Relaxed structures from a DFT study of Al(CH3)2 adsorbed on Al-terminated θ-CuAl2(001) precovered with 10.9 N per nm²

They can include metastable forms and reference structures, such as a clean host or a free molecule. Learned potentials proposed many of the starting structures, and made any amorphous part.

A slab (Al65C2Cu24H6N16), relaxed in rev-vdW-DF2 with the first 48 atoms held:
113
Lattice="12.0884 0 0 0 12.0884 0 0 0 25" pbc="T T F"
Al 3.979 0.957 6
Al 10.023 0.957 6
Al 0.957 2.065 6
Al 7.001 2.065 6
Al 5.088 3.979 6
Al 11.132 3.979 6
Al 2.065 5.088 6
Al 8.11 5.088 6
Al 3.979 7.001 6
Al 10.023 7.001 6
Al 0.957 8.11 6
Al 7.001 8.11 6
Al 5.088 10.023 6
Al 11.132 10.023 6
Al 2.065 11.132 6
Al 8.11 11.132 6
Cu 0 0 7.218
Cu 6.044 0 7.218
Cu 3.022 3.022 7.218
Cu 9.066 3.022 7.218
Cu 0 6.044 7.218
Cu 6.044 6.044 7.218
Cu 3.022 9.066 7.218
Cu 9.066 9.066 7.218
Al 2.065 0.957 8.435
Al 8.11 0.957 8.435
Al 5.088 2.065 8.435
Al 11.132 2.065 8.435
Al 0.957 3.979 8.435
Al 7.001 3.979 8.435
Al 3.979 5.088 8.435
Al 10.023 5.088 8.435
Al 2.065 7.001 8.435
Al 8.11 7.001 8.435
Al 5.088 8.11 8.435
Al 11.132 8.11 8.435
Al 0.957 10.023 8.435
Al 7.001 10.023 8.435
Al 3.979 11.132 8.435
Al 10.023 11.132 8.435
Cu 0 0 9.653
Cu 6.044 0 9.653
Cu 3.022 3.022 9.653
Cu 9.066 3.022 9.653
Cu 0 6.044 9.653
Cu 6.044 6.044 9.653
Cu 3.022 9.066 9.653
Cu 9.066 9.066 9.653
Al 3.886 0.897 10.71
Al 9.932 0.897 10.749
Al 5.192 3.882 10.725
Al 11.259 3.871 10.719
Al 3.847 6.904 10.702
Al 9.88 6.904 10.684
Al 5.208 9.937 10.709
Al 11.253 9.887 10.673
Al 2.013 11.029 10.937
Al 1.105 1.904 11.009
Al 7.124 1.962 11
Al 1.933 4.962 11.004
Al 7.982 4.961 11.018
Al 1.084 7.992 10.96
Al 7.103 7.989 10.97
Al 8.018 11.043 10.958
Cu 5.776 6.02 12.035
Cu 11.834 6.031 11.99
Cu 3.264 9.042 12.034
Cu 9.282 9.035 12.019
Cu 11.907 11.944 11.968
Cu 5.8 12.071 12.036
Cu 3.223 2.997 12.053
Cu 9.335 3.032 12.077
Al 11.333 1.825 13.383
Al 9.755 4.973 13.857
N 11.333 6.003 13.925
Al 11.316 7.956 13.924
Al 9.759 10.943 13.925
Al 3.713 10.962 13.944
N 11.342 11.936 13.887
Al 5.263 1.889 13.954
N 3.661 2.921 14.045
Al 3.715 4.91 13.953
N 5.293 5.943 14.013
Al 5.273 7.931 13.95
N 3.702 8.974 14.015
N 9.737 8.973 13.989
N 5.293 11.997 14.009
Al 0.769 4.883 14.078
Al 2.113 1.796 14.154
Al 8.252 1.798 14.226
N 9.844 2.911 14.195
Al 6.828 4.827 14.166
Al 2.176 7.854 14.176
Al 8.209 7.859 14.164
Al 0.772 10.858 14.176
Al 6.82 10.875 14.187
N 6.759 2.919 14.331
N 2.253 5.957 14.348
N 8.288 5.968 14.336
N 0.702 8.968 14.333
N 6.738 8.978 14.34
N 0.555 2.915 14.403
N 2.237 11.992 14.352
N 8.302 11.988 14.357
Al 11.205 2.962 15.763
H 10.155 0.706 16.594
H 10.239 5.308 16.58
H 12.002 5.361 16.653
H 11.909 0.7 16.817
C 11.134 4.688 16.758
C 11.011 1.34 16.877
H 11.099 4.393 17.822
H 10.878 1.616 17.936

A slab (Al65C2Cu24H6N16), relaxed in rev-vdW-DF2 with the first 48 atoms held:
113
Lattice="12.0884 0 0 0 12.0884 0 0 0 25" pbc="T T F"
Al 3.979 0.957 6
Al 10.023 0.957 6
Al 0.957 2.065 6
Al 7.001 2.065 6
Al 5.088 3.979 6
Al 11.132 3.979 6
Al 2.065 5.088 6
Al 8.11 5.088 6
Al 3.979 7.001 6
Al 10.023 7.001 6
Al 0.957 8.11 6
Al 7.001 8.11 6
Al 5.088 10.023 6
Al 11.132 10.023 6
Al 2.065 11.132 6
Al 8.11 11.132 6
Cu 0 0 7.218
Cu 6.044 0 7.218
Cu 3.022 3.022 7.218
Cu 9.066 3.022 7.218
Cu 0 6.044 7.218
Cu 6.044 6.044 7.218
Cu 3.022 9.066 7.218
Cu 9.066 9.066 7.218
Al 2.065 0.957 8.435
Al 8.11 0.957 8.435
Al 5.088 2.065 8.435
Al 11.132 2.065 8.435
Al 0.957 3.979 8.435
Al 7.001 3.979 8.435
Al 3.979 5.088 8.435
Al 10.023 5.088 8.435
Al 2.065 7.001 8.435
Al 8.11 7.001 8.435
Al 5.088 8.11 8.435
Al 11.132 8.11 8.435
Al 0.957 10.023 8.435
Al 7.001 10.023 8.435
Al 3.979 11.132 8.435
Al 10.023 11.132 8.435
Cu 0 0 9.653
Cu 6.044 0 9.653
Cu 3.022 3.022 9.653
Cu 9.066 3.022 9.653
Cu 0 6.044 9.653
Cu 6.044 6.044 9.653
Cu 3.022 9.066 9.653
Cu 9.066 9.066 9.653
Al 3.886 0.897 10.71
Al 5.192 3.882 10.726
Al 11.259 3.872 10.72
Al 3.847 6.905 10.702
Al 9.88 6.904 10.684
Al 5.208 9.937 10.709
Al 11.253 9.887 10.673
Al 9.932 0.899 10.75
Al 2.013 11.029 10.937
Al 1.104 1.905 11.01
Al 7.124 1.963 11
Al 1.934 4.961 11.003
Al 7.983 4.961 11.019
Al 1.084 7.993 10.959
Al 7.102 7.989 10.97
Al 8.018 11.044 10.958
Cu 5.775 6.02 12.035
Cu 11.837 6.031 11.989
Cu 3.263 9.042 12.035
Cu 9.281 9.035 12.018
Cu 11.907 11.946 11.968
Cu 5.799 12.071 12.036
Cu 3.222 2.996 12.054
Cu 9.335 3.034 12.079
Al 11.331 1.823 13.391
Al 9.751 4.977 13.846
N 11.331 6.005 13.92
Al 11.315 7.957 13.921
Al 9.756 10.942 13.921
Al 3.713 10.962 13.944
N 11.341 11.932 13.886
Al 5.262 1.89 13.954
N 3.66 2.92 14.046
Al 3.712 4.909 13.953
N 5.291 5.943 14.014
Al 5.272 7.931 13.95
N 3.701 8.974 14.015
N 9.736 8.973 13.988
N 5.292 11.998 14.009
Al 0.765 4.885 14.088
Al 2.112 1.796 14.158
Al 8.252 1.798 14.234
N 9.844 2.91 14.197
Al 6.826 4.827 14.167
Al 2.175 7.853 14.176
Al 8.207 7.86 14.164
Al 0.773 10.856 14.172
Al 6.819 10.876 14.189
N 6.759 2.919 14.333
N 8.286 5.97 14.335
N 0.702 8.967 14.331
N 6.736 8.979 14.34
N 0.553 2.913 14.41
N 2.251 5.957 14.35
N 2.236 11.992 14.351
N 8.302 11.988 14.356
Al 11.198 2.989 15.763
H 11 0.456 16.436
H 10.266 5.354 16.57
H 12.03 5.389 16.637
C 11.155 4.725 16.744
C 10.959 1.429 16.943
H 9.993 1.486 17.475
H 11.744 1.435 17.72
H 11.124 4.428 17.808

A slab (Al65C2Cu24H6N16), relaxed in rev-vdW-DF2 with the first 48 atoms held:
113
Lattice="12.0884 0 0 0 12.0884 0 0 0 25" pbc="T T F"
Al 3.979 0.957 6
Al 10.023 0.957 6
Al 0.957 2.065 6
Al 7.001 2.065 6
Al 5.088 3.979 6
Al 11.132 3.979 6
Al 2.065 5.088 6
Al 8.11 5.088 6
Al 3.979 7.001 6
Al 10.023 7.001 6
Al 0.957 8.11 6
Al 7.001 8.11 6
Al 5.088 10.023 6
Al 11.132 10.023 6
Al 2.065 11.132 6
Al 8.11 11.132 6
Cu 0 0 7.218
Cu 6.044 0 7.218
Cu 3.022 3.022 7.218
Cu 9.066 3.022 7.218
Cu 0 6.044 7.218
Cu 6.044 6.044 7.218
Cu 3.022 9.066 7.218
Cu 9.066 9.066 7.218
Al 2.065 0.957 8.435
Al 8.11 0.957 8.435
Al 5.088 2.065 8.435
Al 11.132 2.065 8.435
Al 0.957 3.979 8.435
Al 7.001 3.979 8.435
Al 3.979 5.088 8.435
Al 10.023 5.088 8.435
Al 2.065 7.001 8.435
Al 8.11 7.001 8.435
Al 5.088 8.11 8.435
Al 11.132 8.11 8.435
Al 0.957 10.023 8.435
Al 7.001 10.023 8.435
Al 3.979 11.132 8.435
Al 10.023 11.132 8.435
Cu 0 0 9.653
Cu 6.044 0 9.653
Cu 3.022 3.022 9.653
Cu 9.066 3.022 9.653
Cu 0 6.044 9.653
Cu 6.044 6.044 9.653
Cu 3.022 9.066 9.653
Cu 9.066 9.066 9.653
Al 9.902 0.82 10.673
Al 3.858 0.87 10.709
Al 5.18 3.918 10.71
Al 11.223 3.92 10.75
Al 3.874 6.904 10.725
Al 9.895 6.893 10.719
Al 5.219 9.926 10.702
Al 11.275 9.926 10.684
Al 7.053 1.962 10.937
Al 1.048 1.977 10.958
Al 7.961 4.926 11.009
Al 1.942 4.984 11.001
Al 1.084 7.983 11.018
Al 7.133 7.984 11.004
Al 1.963 11.012 10.97
Al 7.982 11.014 10.96
Cu 9.248 2.878 11.968
Cu 3.266 3.004 12.036
Cu 3.29 9.042 12.035
Cu 9.32 9.052 11.99
Cu 5.803 12.064 12.034
Cu 11.872 12.057 12.019
Cu 5.843 6.019 12.053
Cu 11.82 6.054 12.077
Al 9.822 4.847 13.383
Al 5.353 1.895 13.944
Al 11.396 1.877 13.925
N 9.812 2.869 13.887
Al 11.4 7.996 13.856
N 9.822 9.025 13.925
Al 9.838 10.978 13.923
N 3.773 2.931 14.009
Al 3.803 4.912 13.954
N 5.405 5.942 14.044
Al 5.352 7.931 13.952
N 3.773 8.965 14.013
Al 3.793 10.953 13.95
N 5.364 11.996 14.015
N 11.417 11.995 13.989
Al 8.297 7.905 14.08
Al 2.246 1.809 14.187
Al 8.294 1.792 14.175
Al 0.814 4.82 14.227
Al 6.953 4.818 14.153
N 11.31 5.933 14.196
Al 2.238 7.849 14.166
Al 0.858 10.881 14.164
Al 6.891 10.876 14.176
N 2.307 5.941 14.332
N 0.778 8.99 14.337
N 6.814 8.979 14.348
N 2.329 12 14.34
N 8.364 11.99 14.333
N 0.764 2.922 14.357
N 6.83 2.926 14.352
N 8.511 5.936 14.403
Al 9.948 5.984 15.763
H 10.995 3.724 16.588
H 10.906 8.329 16.59
H 9.142 8.385 16.643
H 9.244 3.73 16.829
C 10.008 7.711 16.759
C 10.145 4.363 16.878
H 10.029 7.416 17.823
H 10.291 4.642 17.935

A slab (Al65C2Cu24H6N16), relaxed in rev-vdW-DF2 with the first 48 atoms held:
113
Lattice="12.0884 0 0 0 12.0884 0 0 0 25" pbc="T T F"
Al 3.979 0.957 6
Al 10.023 0.957 6
Al 0.957 2.065 6
Al 7.001 2.065 6
Al 5.088 3.979 6
Al 11.132 3.979 6
Al 2.065 5.088 6
Al 8.11 5.088 6
Al 3.979 7.001 6
Al 10.023 7.001 6
Al 0.957 8.11 6
Al 7.001 8.11 6
Al 5.088 10.023 6
Al 11.132 10.023 6
Al 2.065 11.132 6
Al 8.11 11.132 6
Cu 0 0 7.218
Cu 6.044 0 7.218
Cu 3.022 3.022 7.218
Cu 9.066 3.022 7.218
Cu 0 6.044 7.218
Cu 6.044 6.044 7.218
Cu 3.022 9.066 7.218
Cu 9.066 9.066 7.218
Al 2.065 0.957 8.435
Al 8.11 0.957 8.435
Al 5.088 2.065 8.435
Al 11.132 2.065 8.435
Al 0.957 3.979 8.435
Al 7.001 3.979 8.435
Al 3.979 5.088 8.435
Al 10.023 5.088 8.435
Al 2.065 7.001 8.435
Al 8.11 7.001 8.435
Al 5.088 8.11 8.435
Al 11.132 8.11 8.435
Al 0.957 10.023 8.435
Al 7.001 10.023 8.435
Al 3.979 11.132 8.435
Al 10.023 11.132 8.435
Cu 0 0 9.653
Cu 6.044 0 9.653
Cu 3.022 3.022 9.653
Cu 9.066 3.022 9.653
Cu 0 6.044 9.653
Cu 6.044 6.044 9.653
Cu 3.022 9.066 9.653
Cu 9.066 9.066 9.653
Al 3.851 0.849 10.719
Al 9.918 0.86 10.725
Al 5.231 3.882 10.684
Al 11.263 3.882 10.702
Al 3.857 6.864 10.673
Al 9.902 6.915 10.709
Al 5.179 9.964 10.749
Al 11.224 9.963 10.71
Al 1.009 8.006 10.937
Al 1.089 1.939 11.004
Al 7.128 1.939 11.018
Al 1.938 4.969 10.96
Al 8.008 4.967 10.97
Al 7.093 8.021 10.958
Al 1.917 10.97 11.008
Al 7.986 11.028 11
Cu 3.276 3.008 11.99
Cu 9.335 2.998 12.035
Cu 5.828 6.013 12.019
Cu 11.847 6.02 12.034
Cu 3.203 8.922 11.968
Cu 9.31 9.048 12.036
Cu 5.776 0.009 12.077
Cu 11.887 12.063 12.053
Al 3.778 10.892 13.383
Al 5.356 1.951 13.856
N 3.778 2.981 13.925
Al 3.795 4.934 13.924
Al 5.352 7.921 13.924
Al 11.398 7.939 13.944
N 3.768 8.914 13.887
Al 11.396 1.887 13.952
N 9.818 2.921 14.013
Al 9.838 4.909 13.95
N 5.374 5.951 13.989
N 11.409 5.952 14.015
N 9.818 8.975 14.009
Al 9.848 10.956 13.954
N 11.449 11.987 14.044
Al 2.253 1.861 14.079
Al 8.283 1.805 14.166
Al 0.847 4.832 14.176
Al 6.902 4.837 14.164
Al 2.251 7.836 14.176
Al 8.291 7.853 14.187
Al 0.909 10.862 14.153
Al 6.859 10.864 14.226
N 5.266 11.977 14.195
N 0.77 2.935 14.348
N 6.823 2.946 14.337
N 2.32 5.946 14.333
N 8.373 5.956 14.34
N 8.351 11.985 14.332
N 0.786 8.97 14.352
N 6.808 8.966 14.357
N 2.467 11.981 14.403
Al 3.905 12.028 15.763
H 3.103 2.341 16.647
H 4.866 2.284 16.587
H 4.941 9.76 16.58
C 3.969 1.666 16.758
H 3.192 9.782 16.84
C 4.101 10.407 16.878
H 3.994 1.371 17.823
H 4.26 10.685 17.933

A slab (Al64Cu24N16), relaxed in rev-vdW-DF2 with the first 48 atoms held:
104
Lattice="12.0884 0 0 0 12.0884 0 0 0 25" pbc="T T F"
Al 3.979 0.957 6
Al 10.023 0.957 6
Al 0.957 2.065 6
Al 7.001 2.065 6
Al 5.088 3.979 6
Al 11.132 3.979 6
Al 2.065 5.088 6
Al 8.11 5.088 6
Al 3.979 7.001 6
Al 10.023 7.001 6
Al 0.957 8.11 6
Al 7.001 8.11 6
Al 5.088 10.023 6
Al 11.132 10.023 6
Al 2.065 11.132 6
Al 8.11 11.132 6
Cu 0 0 7.218
Cu 6.044 0 7.218
Cu 3.022 3.022 7.218
Cu 9.066 3.022 7.218
Cu 0 6.044 7.218
Cu 6.044 6.044 7.218
Cu 3.022 9.066 7.218
Cu 9.066 9.066 7.218
Al 2.065 0.957 8.435
Al 8.11 0.957 8.435
Al 5.088 2.065 8.435
Al 11.132 2.065 8.435
Al 0.957 3.979 8.435
Al 7.001 3.979 8.435
Al 3.979 5.088 8.435
Al 10.023 5.088 8.435
Al 2.065 7.001 8.435
Al 8.11 7.001 8.435
Al 5.088 8.11 8.435
Al 11.132 8.11 8.435
Al 0.957 10.023 8.435
Al 7.001 10.023 8.435
Al 3.979 11.132 8.435
Al 10.023 11.132 8.435
Cu 0 0 9.653
Cu 6.044 0 9.653
Cu 3.022 3.022 9.653
Cu 9.066 3.022 9.653
Cu 0 6.044 9.653
Cu 6.044 6.044 9.653
Cu 3.022 9.066 9.653
Cu 9.066 9.066 9.653
Al 3.861 0.865 10.703
Al 9.905 0.865 10.704
Al 5.207 3.887 10.703
Al 11.25 3.888 10.704
Al 3.861 6.91 10.704
Al 9.905 6.909 10.704
Al 5.206 9.931 10.704
Al 11.251 9.932 10.704
Al 1.065 1.953 10.973
Al 7.109 1.953 10.973
Al 1.957 4.975 10.973
Al 8.002 4.975 10.973
Al 1.064 7.997 10.973
Al 7.109 7.997 10.973
Al 1.958 11.02 10.973
Al 8.001 11.019 10.973
Cu 3.263 2.992 12.029
Cu 9.307 2.991 12.029
Cu 5.803 6.013 12.029
Cu 11.847 6.013 12.029
Cu 3.263 9.036 12.029
Cu 9.308 9.036 12.029
Cu 5.803 12.057 12.029
Cu 11.848 12.059 12.029
Al 5.308 1.858 13.936
Al 11.352 1.858 13.939
Al 3.757 4.88 13.937
Al 9.801 4.88 13.937
Al 5.308 7.902 13.937
Al 11.352 7.902 13.937
Al 3.757 10.925 13.937
Al 9.801 10.925 13.937
N 3.734 2.897 14.003
N 9.778 2.897 14.003
N 5.331 5.92 14.003
N 11.375 5.92 14.004
N 3.734 8.942 14.003
N 9.778 8.942 14.003
N 5.331 11.964 14.003
N 11.375 11.965 14.003
Al 2.206 1.774 14.159
Al 8.25 1.774 14.159
Al 0.815 4.796 14.16
Al 6.859 4.796 14.159
Al 2.206 7.819 14.16
Al 8.25 7.818 14.16
Al 0.815 10.841 14.159
Al 6.859 10.84 14.159
N 0.733 2.898 14.328
N 6.777 2.898 14.327
N 2.288 5.92 14.328
N 8.332 5.92 14.327
N 0.733 8.942 14.327
N 6.777 8.942 14.327
N 2.288 11.964 14.327
N 8.332 11.964 14.327
